Relaxed point defects in Y5Ni2Sb (I4/mcm)

Each is one defect in a periodic cell, named by the atoms that it adds and removes. Nearby atoms may have rearranged, and its site needn't be the most stable one. Unless it was free, the lattice is the bulk crystal's, which may come from another functional.

One interstitial H atom (HNi4Sb2Y10), relaxed in r2SCAN with the lattice free:
17
Lattice="-7.6285 0 0 -7.6285 -7.6285 -0.0001 19.0712 19.0712 6.738" pbc="T T T"
Ni -10.428 -6.623 0.007
Ni -4.817 -1.012 0.007
Y -1.18 2.624 1.82
Y 1.193 4.997 1.82
Y -2.617 -1.195 1.851
Y -5 1.188 1.851
Sb -3.808 3.811 3.368
Sb 0.006 7.625 3.368
H 3.82 7.625 3.368
Y 2.629 6.433 4.886
Y 5.012 8.816 4.886
Y 8.821 10.252 4.916
Y 6.448 12.626 4.916
Ni 12.458 14.245 6.729
Y 7.635 15.253 6.737
Ni 10.44 16.262 6.729
Y 11.449 19.067 6.737
